Relaxed point defects in Sr2NbCu3O6 (P63/mcm)

Each is one defect in a periodic cell, named by the atoms that it adds and removes. Nearby atoms may have rearranged, and its site needn't be the most stable one. Unless it was free, the lattice is the bulk crystal's, which may come from another functional.

Cu in place of one Nb atom (Cu19Nb5O36Sr12, charge -2), loosely relaxed in r2SCAN:
72
Lattice="9.3078 5.3739 0 0 10.7477 0 0 0 11.4963" pbc="T T T"
Nb 3.076 5.371 0.014
Sr 9.305 8.863 0.015
Sr 3.071 8.999 0.047
Sr 3.061 12.497 0.016
O 8.45 6.773 1.015
O 5.405 9.258 1.046
O 7.968 10.759 1.042
O 5.387 12.239 1.044
O 8.473 14.712 1.01
O 2.221 3.89 1.103
O 4.795 5.376 1.077
O 2.213 6.856 1.103
O 2.179 10.758 1.292
Cu 8.576 6.698 2.801
Cu 5.352 9.337 2.847
Cu 7.871 10.741 2.844
Cu 5.315 12.154 2.845
Cu 8.632 14.802 2.788
Cu 2.263 3.93 2.914
Cu 4.727 5.377 2.871
Cu 2.261 6.815 2.911
Cu 1.947 10.748 3.017
O 8.507 6.881 4.627
O 8.52 14.623 4.611
O 2.259 3.872 4.735
O 4.8 5.378 4.674
O 2.262 6.867 4.728
O 5.291 9.258 4.659
O 7.937 10.739 4.657
O 5.277 12.228 4.66
O 1.779 10.756 4.824
Sr 6.222 14.321 5.619
Sr 0.001 7.174 5.733
Sr 6.219 7.171 5.65
Nb 0.001 10.747 5.744
Nb 6.191 10.746 5.686
Sr 0 3.573 5.761
Nb 3.118 5.373 5.809
Sr 3.09 8.949 5.848
Sr 3.087 1.798 5.873
O 7.532 5.363 6.668
O 4.034 3.89 6.833
O 1.371 5.382 6.836
O 4.018 6.86 6.838
O 7.048 9.253 6.768
O 4.51 10.743 6.821
O 7.05 12.248 6.759
O 0.79 1.497 6.878
O 0.8 9.24 6.866
Cu 7.363 5.377 8.474
Cu 3.995 3.963 8.646
Cu 1.435 5.381 8.649
Cu 3.957 6.785 8.65
Cu 7.047 9.307 8.585
Cu 4.581 10.744 8.623
Cu 7.044 12.189 8.579
Cu 0.675 1.319 8.702
Cu 0.733 9.424 8.692
O 7.124 5.368 10.199
O 3.92 3.885 10.447
O 3.905 6.868 10.45
O 7.094 9.266 10.393
O 4.511 10.745 10.417
O 7.088 12.235 10.389
O 0.837 1.413 10.48
O 1.34 5.364 10.45
O 0.863 9.349 10.477
Sr 6.248 3.626 11.476
Sr 6.239 7.124 11.452
Sr 0.003 7.261 11.477
Cu 0.004 10.749 11.495
Nb 6.231 10.753 11.479

Cu in place of one Nb atom (Cu19Nb5O36Sr12, charge -3, atomic moments summing to 1 μB), loosely relaxed in r2SCAN:
72
Lattice="9.3078 5.3739 0 0 10.7477 0 0 0 11.4963" pbc="T T T"
Sr 0.003 3.488 0.033
Sr 6.241 3.612 0.026
Cu 9.291 5.376 0.033
Sr 3.066 8.988 0.026
Nb 6.229 10.749 0.038
O 2.245 3.894 1.099
O 4.78 5.386 1.074
O 2.221 6.844 1.102
O 8.383 6.863 1.053
O 5.399 9.245 1.067
O 7.966 10.756 1.071
O 5.375 12.23 1.072
O 8.417 14.62 1.056
O 2.392 10.773 1.347
Cu 8.473 6.785 2.831
Cu 8.523 14.688 2.832
Cu 2.288 3.916 2.908
Cu 4.725 5.381 2.868
Cu 2.251 6.807 2.911
Cu 5.341 9.327 2.87
Cu 7.873 10.763 2.874
Cu 5.289 12.132 2.875
Cu 2.076 10.773 3.05
O 2.287 3.893 4.722
O 4.772 5.386 4.669
O 2.252 6.835 4.725
O 8.51 6.836 4.656
O 5.332 9.295 4.683
O 7.89 10.763 4.683
O 5.298 12.181 4.689
O 8.546 14.638 4.656
O 1.72 10.764 4.819
Sr 6.236 14.325 5.496
Sr 0.002 3.569 5.621
Sr 6.228 7.166 5.569
Sr 3.083 8.95 5.717
Sr 9.305 12.551 5.692
Sr 3.08 1.796 5.794
Nb 6.194 10.747 5.824
Nb 3.119 5.374 5.866
Nb 0.001 10.746 5.859
O 7.48 5.354 6.666
O 4.061 3.862 6.798
O 1.341 5.357 6.815
O 4.024 6.905 6.801
O 7.09 9.212 6.771
O 4.443 10.729 6.824
O 7.056 12.301 6.773
O 0.805 1.554 6.863
O 0.84 9.212 6.866
Cu 7.331 5.351 8.472
Cu 3.999 4.006 8.608
Cu 1.463 5.37 8.627
Cu 3.931 6.782 8.612
Cu 7.054 9.327 8.588
Cu 4.593 10.736 8.625
Cu 7.02 12.188 8.589
Cu 0.768 1.399 8.692
Cu 0.801 9.367 8.695
O 6.987 5.349 10.176
O 3.93 3.901 10.412
O 1.346 5.37 10.43
O 3.902 6.872 10.417
O 7.09 9.282 10.396
O 4.535 10.737 10.418
O 7.068 12.225 10.397
O 0.87 1.481 10.472
O 0.899 9.283 10.476
Nb 3.08 5.375 11.476
Sr 6.239 7.132 11.458
Sr 3.066 12.514 11.459
Sr 9.303 12.635 11.481

Cu in place of one Nb atom (Cu19Nb5O36Sr12, charge -1, atomic moments summing to 0.9 μB), relaxed in r2SCAN:
72
Lattice="9.3078 5.3739 0 0 10.7477 0 0 0 11.4963" pbc="T T T"
Sr 9.306 8.889 0.014
Sr 3.063 8.982 0.006
Nb 6.213 10.752 0.023
Sr 3.053 12.503 0.015
O 8.477 14.684 1.036
O 2.243 3.888 1.069
O 4.81 5.369 1.059
O 2.24 6.852 1.063
O 8.428 6.874 1.078
O 5.353 9.257 1.075
O 1.803 10.739 1.11
O 7.945 10.754 1.071
O 5.351 12.252 1.072
Cu 8.518 6.76 2.843
Cu 8.57 14.823 2.81
Cu 2.273 3.939 2.875
Cu 4.75 5.373 2.862
Cu 2.274 6.805 2.867
Cu 5.38 9.321 2.878
Cu 7.867 10.742 2.875
Cu 1.658 10.751 2.869
Cu 5.371 12.179 2.876
O 8.465 14.646 4.634
O 2.24 3.877 4.687
O 4.825 5.377 4.671
O 2.243 6.871 4.677
O 8.464 6.87 4.67
O 5.34 9.261 4.687
O 7.925 10.739 4.685
O 1.727 10.758 4.695
O 5.334 12.232 4.686
Nb 0 0.002 5.75
Nb 3.105 5.376 5.74
Sr 6.208 7.167 5.728
Sr 9.304 12.542 5.722
Sr 6.211 14.328 5.709
Sr 3.098 1.794 5.773
Sr 0.003 3.58 5.761
Sr 3.1 8.957 5.754
Nb 6.204 10.747 5.762
O 3.977 3.888 6.808
O 1.379 5.383 6.809
O 7.578 5.365 6.797
O 3.97 6.867 6.807
O 7.067 9.249 6.817
O 0.845 9.252 6.823
O 4.479 10.746 6.823
O 7.071 12.25 6.807
O 0.845 1.48 6.86
Cu 3.937 3.943 8.618
Cu 1.444 5.379 8.619
Cu 7.652 5.371 8.623
Cu 3.928 6.8 8.616
Cu 7.033 9.318 8.628
Cu 0.79 9.363 8.649
Cu 4.56 10.749 8.632
Cu 7.035 12.182 8.619
Cu 0.739 1.299 8.685
O 3.958 3.869 10.422
O 1.365 5.366 10.422
O 7.508 5.38 10.382
O 3.956 6.863 10.419
O 0.882 9.246 10.413
O 7.069 9.269 10.431
O 4.5 10.752 10.435
O 7.066 12.232 10.425
O 0.833 1.436 10.458
Sr 6.257 3.618 11.481
Nb 3.097 5.368 11.474
Sr 6.247 7.136 11.49
Sr 0.003 7.231 11.483
Cu 0.001 10.746 11.493

Nb in place of one O atom (Cu18Nb7O35Sr12, charge +1), loosely relaxed in r2SCAN:
72
Lattice="9.3078 5.3739 0 0 10.7477 0 0 0 11.4963" pbc="T T T"
Sr 6.243 7.149 0.038
Nb 6.187 10.747 0.018
Nb 9.305 5.432 0.3
Sr 3.158 12.493 0.275
O 2.307 7.102 0.901
O 5.199 9.253 0.91
O 7.997 10.821 0.916
O 2.211 3.953 1.104
O 4.837 5.348 1.077
O 5.439 12.24 1.12
O 8.423 6.984 1.204
O 8.365 14.361 1.188
Nb 1.052 8.765 1.45
Cu 2.421 6.776 2.747
Cu 5.254 9.391 2.734
Cu 7.881 10.801 2.742
Cu 2.233 4.02 2.902
Cu 4.786 5.318 2.878
Cu 5.463 12.219 2.923
Cu 8.568 6.863 3.003
Cu 1.365 10.695 2.962
Cu 8.307 14.724 3.014
O 2.297 6.899 4.56
O 5.297 9.308 4.554
O 7.94 10.735 4.564
O 2.204 3.891 4.697
O 4.874 5.32 4.675
O 5.331 12.364 4.715
O 8.529 6.914 4.812
O 1.66 10.819 4.838
O 8.393 14.761 4.816
Sr 0.007 7.223 5.614
Sr 6.216 7.21 5.647
Nb 6.209 10.769 5.598
Nb 3.118 5.404 5.669
Sr 3.09 1.831 5.799
Sr 3.087 9.01 5.758
Sr 9.298 9.018 5.872
Nb 0.015 0.079 5.999
Sr 6.213 3.63 5.967
O 1.4 5.506 6.749
O 3.987 6.911 6.72
O 7.149 12.215 6.707
O 6.993 9.314 6.768
O 4.51 10.78 6.753
O 3.899 3.954 6.857
O 0.874 1.569 7.035
O 7.541 5.515 6.959
O 0.832 9.261 6.998
Cu 1.556 5.35 8.537
Cu 4.071 6.661 8.5
Cu 6.93 12.16 8.488
Cu 6.986 9.308 8.585
Cu 4.564 10.931 8.551
Cu 3.891 3.877 8.665
Cu 7.704 5.451 8.768
Cu 0.706 9.354 8.835
Cu 0.881 1.388 8.853
O 1.484 5.249 10.342
O 4.132 6.649 10.304
O 6.887 12.214 10.286
O 7.053 9.251 10.402
O 4.496 10.932 10.365
O 3.929 3.783 10.487
O 7.636 5.32 10.567
O 1.032 1.373 10.672
Sr 3.318 8.893 10.72
O 0.866 9.146 10.701
Sr 9.18 12.305 10.782
Sr 6.222 14.295 11.428
Sr 0.022 3.547 11.452
Nb 3.159 5.322 11.478

Nb in place of one O atom (Cu18Nb7O35Sr12, charge +3), loosely relaxed in r2SCAN:
72
Lattice="9.3078 5.3739 0 0 10.7477 0 0 0 11.4963" pbc="T T T"
Nb 6.135 10.693 0.022
Sr 6.208 14.159 0.082
Sr 9.305 9.028 0.153
Sr 6.127 7.113 0.382
Sr 3.13 12.353 0.581
O 8.533 6.834 1.017
O 2.167 7.581 0.964
O 5.07 9.267 0.976
O 7.926 10.837 0.965
O 2.273 3.948 1.071
O 4.716 5.179 1.055
O 5.43 12.152 1.206
Nb 0.844 8.993 1.255
O 8.314 13.966 1.354
Cu 8.67 6.736 2.838
Cu 2.422 7.283 2.787
Cu 5.148 9.405 2.812
Cu 7.861 10.822 2.801
Cu 2.245 4.042 2.865
Cu 4.746 5.212 2.857
Cu 5.522 12.25 2.999
Cu 1.523 10.434 3.07
Cu 8.222 14.506 3.111
O 4.887 5.328 4.648
O 8.581 6.888 4.65
O 2.379 6.972 4.581
O 5.295 9.387 4.624
O 7.927 10.754 4.615
O 2.193 3.973 4.652
O 5.412 12.406 4.778
O 1.749 10.771 4.87
O 8.363 14.761 4.865
Sr 6.24 7.248 5.548
Nb 3.138 5.446 5.645
Sr 0.043 7.232 5.644
Sr 3.128 1.872 5.665
Nb 6.232 10.796 5.717
Sr 9.303 9.054 5.821
Nb 0.018 0.115 5.885
Sr 3.15 9.019 5.948
Sr 6.219 3.66 6.034
O 3.888 3.941 6.81
O 1.443 5.516 6.775
O 4.079 6.858 6.769
O 7.004 9.315 6.849
O 4.519 10.883 6.834
O 7.206 12.254 6.768
O 0.89 1.615 6.902
O 7.596 5.619 6.932
O 0.823 9.291 6.959
Cu 4.139 6.504 8.538
Cu 6.927 12.16 8.527
Cu 3.872 3.712 8.585
Cu 1.625 5.342 8.564
Cu 4.519 11.035 8.626
Cu 1.03 1.586 8.687
Cu 7.551 5.517 8.72
Cu 6.974 9.241 8.675
Cu 0.724 9.4 8.748
O 6.855 12.163 10.321
O 3.989 3.447 10.4
O 1.471 5.25 10.385
O 4.198 6.543 10.364
O 4.407 10.935 10.443
O 1.189 1.665 10.501
O 7.406 5.289 10.518
O 6.98 9.134 10.513
Sr 3.393 8.79 10.578
O 0.853 9.305 10.615
Sr 9.15 12.294 10.786
Nb 9.22 5.723 11.068
Nb 3.263 4.998 11.204

Nb in place of one O atom (Cu18Nb7O35Sr12, charge +5), loosely relaxed in r2SCAN:
72
Lattice="9.3078 5.3739 0 0 10.7477 0 0 0 11.4963" pbc="T T T"
Sr 6.157 3.598 0.266
Sr 3.081 12.501 0.333
Sr 5.912 7.315 0.452
Sr 9.192 12.22 0.547
Nb 2.496 8.997 0.841
O 4.372 9.291 0.868
O 2.127 4.006 1.096
O 4.638 5.337 1.116
O 8.404 6.675 1.068
O 7.536 10.406 1.08
O 5.396 12.168 1.09
O 9.283 14.618 1.052
O 2.285 7.134 1.174
Cu 4.609 9.573 2.785
Cu 2.18 4.076 2.913
Cu 4.59 5.378 2.931
Cu 8.537 6.741 2.898
Cu 2.028 10.338 2.887
Cu 7.629 10.564 2.897
Cu 5.371 12.146 2.904
Cu 8.967 14.7 2.901
Cu 2.288 6.995 3.006
O 5.251 9.389 4.533
O 2.221 4.009 4.723
O 4.747 5.443 4.731
O 8.478 6.901 4.694
O 1.679 10.814 4.656
O 7.861 10.793 4.683
O 5.296 12.297 4.697
O 8.563 14.648 4.68
O 2.175 6.89 4.796
Sr 3.06 1.845 5.701
Sr 6.218 3.636 5.668
Sr 6.184 7.214 5.666
Sr 3.033 9.002 5.657
Nb 6.136 10.775 5.708
Nb 0.021 0.053 5.798
Sr 9.277 9.011 5.787
Nb 3.073 5.421 5.862
Sr 9.274 12.581 5.911
O 7.566 5.411 6.792
O 6.993 9.296 6.813
O 0.855 1.537 6.896
O 3.976 3.902 6.886
O 4.421 10.716 6.891
O 6.982 12.27 6.859
O 1.374 5.388 6.961
O 3.945 6.992 6.959
O 0.886 9.361 7.02
Cu 4.682 11.741 8.45
Cu 7.729 5.26 8.586
Cu 3.831 6.115 8.623
Cu 6.998 9.353 8.612
Cu 0.869 1.43 8.703
Cu 3.981 3.659 8.668
Cu 7.108 12.279 8.66
Cu 1.365 5.421 8.76
Cu 1.061 9.576 8.828
Sr 4.07 8.958 9.056
O 4.455 11.16 10.238
O 7.558 5.15 10.407
O 3.975 6.775 10.393
O 6.598 9.161 10.39
O 0.925 1.51 10.546
O 3.977 3.661 10.506
O 7.256 12.362 10.499
O 1.257 5.453 10.578
O 1.694 9.624 10.643
Nb 6.14 10.954 11.199
Nb 3.123 5.219 11.296
Nb 9.182 5.438 11.314
Sr 9.204 8.912 11.484

Nb in place of one O atom (Cu18Nb7O35Sr12, charge -1), loosely relaxed in r2SCAN:
72
Lattice="9.3078 5.3739 0 0 10.7477 0 0 0 11.4963" pbc="T T T"
Nb 6.209 10.739 0.039
Nb 3.137 5.368 0.061
Sr 3.153 8.971 0.2
Nb 0.009 10.721 0.284
O 2.328 3.651 0.942
O 8.026 10.613 0.914
O 5.258 12.267 0.899
O 4.891 5.342 1.071
O 2.222 6.835 1.113
O 5.406 9.261 1.125
O 8.392 14.516 1.141
O 8.327 7.13 1.199
Nb 1.019 2.016 1.458
Cu 7.915 10.61 2.743
Cu 5.27 12.162 2.728
Cu 2.434 3.845 2.821
Cu 4.812 5.338 2.881
Cu 2.315 6.697 2.912
Cu 5.444 9.275 2.93
Cu 1.402 10.811 2.904
Cu 8.528 14.668 2.937
Cu 8.261 6.756 3.021
O 2.222 3.848 4.644
O 7.963 10.705 4.569
O 5.337 12.188 4.554
O 4.915 5.387 4.69
O 2.235 6.889 4.71
O 5.306 9.114 4.726
O 8.399 6.751 4.831
O 1.685 10.551 4.797
O 8.484 14.556 4.756
Nb 3.124 5.327 5.628
Nb 6.215 10.701 5.578
Sr 3.074 12.458 5.622
Sr 0.014 3.507 5.72
Sr 6.215 14.26 5.716
Sr 0.009 7.098 5.818
Sr 3.099 8.886 5.918
Nb 0.027 10.636 5.887
Sr 6.22 7.082 5.96
O 3.967 3.79 6.706
O 7.115 9.248 6.724
O 4.515 10.745 6.75
O 1.4 5.296 6.774
O 7.038 12.143 6.761
O 0.886 1.435 6.923
O 7.568 5.209 6.937
O 3.937 6.756 6.882
O 0.844 9.156 7.021
Cu 4.024 4.031 8.49
Cu 6.898 9.302 8.502
Cu 1.544 5.46 8.566
Cu 4.584 10.626 8.552
Cu 7.055 12.133 8.579
Cu 7.717 5.312 8.741
Cu 3.895 6.816 8.691
Cu 0.793 1.362 8.756
Cu 0.847 9.309 8.838
O 4.091 4.071 10.297
O 6.866 9.245 10.301
O 1.473 5.472 10.38
O 4.516 10.593 10.364
O 7.111 12.204 10.395
O 7.626 5.473 10.531
O 3.939 6.931 10.514
O 0.881 1.585 10.613
Sr 9.176 9.143 10.693
O 1.018 9.351 10.653
Sr 3.309 12.598 10.79
Sr 6.266 14.352 11.425
Sr 0.042 7.181 11.495
Sr 6.195 7.179 11.48

Nb in place of one O atom (Cu18Nb7O35Sr12, charge -3), loosely relaxed in r2SCAN:
72
Lattice="9.3078 5.3739 0 0 10.7477 0 0 0 11.4963" pbc="T T T"
Sr 6.104 3.601 0.096
Nb 9.105 5.497 0.063
Sr 6.097 7.194 0.108
Sr 9.176 8.979 0.146
Nb 6.097 10.805 0.083
Sr 2.99 1.743 0.326
O 2.091 7.169 0.51
O 8.443 14.37 0.741
O 5.153 9.306 0.913
O 7.891 10.929 0.973
O 2.085 4.059 1.19
O 4.612 5.464 1.159
O 8.24 6.922 1.166
Nb 1.179 8.975 1.236
O 5.292 12.259 1.21
Cu 3.73 9.38 2.164
Cu 9.165 6.08 2.688
Cu 7.987 11.067 2.806
Cu 4.722 5.273 2.938
Cu 2.296 3.912 2.967
Cu 5.323 12.236 3.018
Cu 1.91 10.372 3.168
Cu 2.064 7.884 3.289
Cu 9.182 14.334 3.331
O 8.619 6.853 4.491
O 5.446 9.302 4.616
O 8.05 10.764 4.611
O 4.969 5.192 4.721
O 2.403 6.757 4.749
O 2.407 3.758 4.756
O 5.385 12.334 4.819
O 1.955 10.909 5.024
O 8.314 14.614 4.973
Sr 6.339 7.158 5.509
Nb 0.077 0.045 5.624
Nb 6.284 10.688 5.574
Sr 0.08 3.546 5.701
Nb 3.216 5.342 5.733
Sr 0.092 7.152 5.82
Sr 3.235 8.981 5.818
Sr 3.193 12.562 6.104
Sr 6.294 14.34 6.133
O 4.202 6.855 6.734
O 1.46 5.303 6.801
O 7.679 5.584 6.847
O 0.958 9.23 6.816
O 7.154 9.231 6.762
O 7.219 12.163 6.822
O 0.811 1.552 6.935
O 4.641 10.702 6.85
O 4.021 3.942 7.023
Cu 4.259 6.575 8.501
Cu 1.456 5.125 8.582
Cu 7.07 9.292 8.585
Cu 0.815 9.399 8.591
Cu 4.623 10.974 8.619
Cu 6.91 12.183 8.574
Cu 7.586 5.56 8.657
Cu 0.755 1.514 8.752
Cu 3.914 3.854 8.81
O 4.113 6.609 10.292
O 1.277 5.145 10.372
O 7.325 5.385 10.439
O 0.932 9.349 10.406
O 6.968 9.316 10.413
O 4.393 11.019 10.413
O 6.784 12.311 10.363
Sr 3.302 8.901 10.452
O 0.85 1.562 10.583
O 3.814 3.788 10.608
Sr 9.129 12.46 10.729
Nb 2.957 5.44 11.487

Nb in place of one O atom (Cu18Nb7O35Sr12, charge +2, atomic moments summing to 0.8 μB), loosely relaxed in r2SCAN:
72
Lattice="9.3078 5.3739 0 0 10.7477 0 0 0 11.4963" pbc="T T T"
Nb 6.139 10.659 0.044
Sr 9.289 8.964 0.085
Sr 6.22 14.157 0.069
Sr 6.137 7.083 0.35
Sr 3.091 12.32 0.583
O 8.546 6.762 0.938
O 2.019 7.706 1.009
O 5.086 9.227 0.991
O 7.92 10.74 1.008
O 2.245 3.951 1.067
O 4.693 5.159 1.057
O 5.43 12.137 1.215
Nb 0.869 9.277 1.304
O 8.309 14.076 1.327
Cu 8.748 6.649 2.76
Cu 2.346 7.352 2.805
Cu 5.112 9.391 2.821
Cu 7.848 10.773 2.827
Cu 2.233 4.037 2.864
Cu 4.738 5.184 2.861
Cu 5.522 12.253 3.009
Cu 1.663 10.617 3.109
Cu 8.186 14.462 3.098
O 8.621 6.866 4.58
O 2.402 6.978 4.591
O 5.286 9.401 4.636
O 7.927 10.742 4.638
O 2.21 3.977 4.655
O 4.893 5.312 4.652
O 5.433 12.408 4.793
O 8.358 14.754 4.845
O 1.813 10.777 4.937
Sr 6.254 7.235 5.49
Sr 0.047 7.231 5.604
Sr 3.148 1.888 5.687
Nb 3.149 5.457 5.652
Nb 6.235 10.801 5.747
Nb 0.036 0.115 5.844
Sr 0.015 3.669 5.807
Sr 3.155 9.011 5.975
Sr 6.242 3.657 6.05
O 3.907 3.947 6.824
O 1.446 5.522 6.772
O 4.111 6.846 6.79
O 7.01 9.285 6.837
O 7.224 12.238 6.802
O 0.875 1.623 6.886
O 7.608 5.64 6.882
O 0.8 9.256 6.891
O 4.53 10.888 6.856
Cu 3.85 3.716 8.597
Cu 1.589 5.363 8.567
Cu 4.138 6.514 8.571
Cu 7.003 12.122 8.578
Cu 1.049 1.644 8.667
Cu 7.495 5.538 8.667
Cu 6.964 9.212 8.663
Cu 0.704 9.343 8.671
Cu 4.537 11.034 8.652
O 3.975 3.432 10.4
O 1.45 5.268 10.389
O 4.135 6.573 10.4
O 6.926 12.129 10.372
O 1.204 1.682 10.474
O 7.345 5.301 10.46
O 6.959 9.11 10.496
O 0.807 9.265 10.51
O 4.43 10.928 10.462
Sr 3.323 8.825 10.664
Nb 9.225 5.669 10.941
Sr 9.195 12.314 11.054
Nb 3.243 4.983 11.198

Nb in place of one O atom (Cu18Nb7O35Sr12, charge +4, atomic moments summing to 0.8 μB), loosely relaxed in r2SCAN:
72
Lattice="9.3078 5.3739 0 0 10.7477 0 0 0 11.4963" pbc="T T T"
Sr 9.227 8.953 0.011
Sr 6.163 3.598 0.264
Sr 6.049 7.223 0.32
Sr 9.25 12.462 0.28
Sr 3.031 1.779 0.377
Nb 2.779 9.001 0.732
O 4.674 9.286 0.942
O 2.157 4.057 1.091
O 4.639 5.374 1.103
O 8.477 6.781 1.106
O 2.308 7.157 1.064
O 7.656 10.603 1.074
O 5.349 12.163 1.113
O 8.524 14.682 1.094
Cu 4.754 9.485 2.83
Cu 1.961 10.225 2.777
Cu 2.192 4.1 2.906
Cu 4.615 5.399 2.921
Cu 8.592 6.783 2.924
Cu 2.313 7.099 2.917
Cu 7.735 10.688 2.892
Cu 5.359 12.141 2.924
Cu 8.691 14.701 2.928
O 5.281 9.365 4.602
O 1.653 10.771 4.6
O 2.224 4 4.717
O 4.788 5.424 4.727
O 2.205 6.88 4.719
O 8.517 6.906 4.73
O 7.878 10.77 4.704
O 5.314 12.288 4.723
O 8.541 14.64 4.746
Sr 3.04 9.004 5.583
Sr 3.064 1.833 5.67
Sr 6.216 7.205 5.661
Nb 6.163 10.774 5.736
Nb 0.055 0.043 5.812
Sr 6.216 3.635 5.75
Nb 3.087 5.437 5.804
Sr 9.305 8.994 5.834
Sr 9.294 12.578 5.877
O 7.596 5.422 6.84
O 0.911 1.503 6.927
O 3.953 3.903 6.9
O 1.397 5.416 6.929
O 3.952 7.026 6.927
O 7.003 9.289 6.859
O 4.428 10.721 6.929
O 7.016 12.262 6.857
O 0.935 9.342 7.027
Cu 7.684 5.378 8.646
Cu 3.857 6.032 8.55
Cu 4.546 11.678 8.563
Cu 0.937 1.372 8.749
Cu 3.945 3.603 8.676
Cu 1.386 5.424 8.719
Cu 7.059 9.35 8.658
Cu 7.018 12.269 8.651
Sr 4.114 8.869 8.874
Cu 0.994 9.455 8.864
O 4.025 6.775 10.312
O 4.367 10.973 10.333
O 6.752 9.181 10.445
O 3.945 3.664 10.509
O 7.453 5.381 10.457
O 1.283 5.452 10.524
O 7.112 12.36 10.469
O 0.947 1.454 10.591
O 1.331 9.38 10.758
Nb 3.13 5.267 11.278
Nb 6.123 10.911 11.28
Nb 9.127 5.395 11.384

Nb in place of one O atom (Cu18Nb7O35Sr12, charge -2, atomic moments summing to 0.7 μB), loosely relaxed in r2SCAN:
72
Lattice="9.3078 5.3739 0 0 10.7477 0 0 0 11.4963" pbc="T T T"
Sr 6.075 7.198 0.128
Nb 6.1 10.807 0.059
Sr 6.096 3.582 0.163
Sr 9.173 9.003 0.169
Sr 2.997 1.754 0.366
O 2.084 7.187 0.498
O 8.483 14.387 0.741
O 5.155 9.305 0.899
O 7.885 10.95 0.97
O 8.231 6.92 1.126
O 2.085 4.067 1.192
O 4.588 5.473 1.166
Nb 1.191 9.002 1.211
O 5.29 12.233 1.219
Cu 3.767 9.378 2.176
Cu 9.206 6.088 2.636
Cu 7.943 11.008 2.802
Cu 4.71 5.273 2.942
Cu 2.291 3.924 2.967
Cu 5.312 12.217 3.023
Cu 1.947 10.381 3.159
Cu 2.068 7.878 3.273
Cu 9.21 14.37 3.332
O 8.642 6.819 4.482
O 5.425 9.299 4.617
O 8.034 10.76 4.606
O 4.965 5.188 4.721
O 2.41 6.766 4.746
O 2.398 3.764 4.753
O 5.377 12.325 4.82
O 1.926 10.877 5.015
O 8.333 14.63 4.962
Sr 6.335 7.154 5.493
Nb 6.269 10.679 5.587
Nb 0.067 0.056 5.67
Sr 0.074 3.55 5.692
Nb 3.214 5.34 5.734
Sr 0.087 7.146 5.826
Sr 3.229 8.97 5.848
Sr 3.185 12.556 6.073
Sr 6.291 14.334 6.109
O 4.205 6.846 6.734
O 1.459 5.303 6.799
O 0.945 9.221 6.838
O 7.147 9.226 6.764
O 7.215 12.16 6.823
O 7.675 5.585 6.874
O 4.631 10.707 6.861
O 0.807 1.554 6.95
O 4.015 3.934 7.022
Cu 4.25 6.542 8.495
Cu 1.46 5.124 8.581
Cu 7.075 9.296 8.587
Cu 0.852 9.435 8.605
Cu 4.609 11.002 8.626
Cu 6.898 12.202 8.573
Cu 7.59 5.549 8.679
Cu 0.775 1.51 8.764
Cu 3.913 3.833 8.812
O 4.124 6.587 10.287
O 1.268 5.146 10.371
Sr 3.348 8.875 10.425
O 6.97 9.314 10.415
O 0.982 9.4 10.418
O 4.381 11.028 10.424
O 6.778 12.327 10.365
O 7.294 5.339 10.46
O 0.878 1.561 10.603
O 3.815 3.778 10.617
Sr 9.137 12.474 10.693
Nb 2.952 5.434 11.471
Nb 9.07 5.536 11.472

Nb in place of one Sr atom (Cu18Nb7O36Sr11, charge +3), loosely relaxed in r2SCAN:
72
Lattice="9.3078 5.3739 0 0 10.7477 0 0 0 11.4963" pbc="T T T"
Sr 3.109 1.795 0.116
Sr 6.191 3.58 0.05
Sr 6.173 7.137 0.122
Sr 9.258 12.557 0.123
Sr 3.083 8.953 0.282
Nb 9.293 8.954 0.256
O 4.581 5.277 1.038
O 2.164 6.722 1.021
O 5.471 9.282 1.009
O 1.605 10.861 1.015
O 5.515 12.088 1.015
O 8.462 14.872 1.031
O 1.749 3.697 1.087
O 8.509 7.36 1.09
O 8.306 10.422 1.086
Cu 2.132 6.667 2.838
Cu 5.535 9.285 2.825
Cu 1.58 10.922 2.832
Cu 5.471 12.088 2.835
Cu 8.488 14.839 2.85
Cu 1.873 3.82 2.914
Cu 4.606 5.303 2.859
Cu 8.559 7.199 2.921
Cu 8.139 10.468 2.914
O 2.157 6.798 4.639
O 5.409 9.228 4.627
O 1.683 10.833 4.634
O 5.362 12.207 4.645
O 2.17 3.881 4.698
O 4.762 5.346 4.664
O 8.454 6.911 4.703
O 7.938 10.702 4.696
O 8.433 14.677 4.656
Sr 3.085 8.955 5.57
Sr 6.187 3.574 5.744
Nb 6.208 10.725 5.74
Nb 3.052 5.361 5.757
Nb 9.297 5.403 5.75
Sr 6.173 7.152 5.764
Sr 3.101 12.537 5.767
Sr 9.279 12.553 5.771
Sr 9.29 8.957 5.89
O 7.589 5.38 6.847
O 3.897 6.897 6.772
O 0.895 9.279 6.771
O 4.462 10.692 6.77
O 7.039 12.21 6.85
O 0.85 1.465 6.921
O 3.93 3.896 6.854
O 1.379 5.39 6.926
O 7.021 9.261 6.912
Cu 3.781 6.784 8.574
Cu 0.857 9.435 8.574
Cu 4.615 10.644 8.574
Cu 0.726 1.61 8.724
Cu 3.801 3.97 8.663
Cu 1.318 5.205 8.729
Cu 7.711 5.458 8.656
Cu 7.201 9.287 8.715
Cu 7.043 12.066 8.659
O 3.855 6.919 10.396
O 0.932 9.298 10.396
O 4.451 10.644 10.395
O 0.684 1.891 10.538
O 3.879 3.804 10.482
O 1.096 5.034 10.544
O 7.531 5.473 10.476
O 7.466 9.184 10.533
O 7.151 12.215 10.475
Nb 3.042 5.418 11.298
Nb 6.171 10.679 11.277
Nb 0.04 10.761 11.289
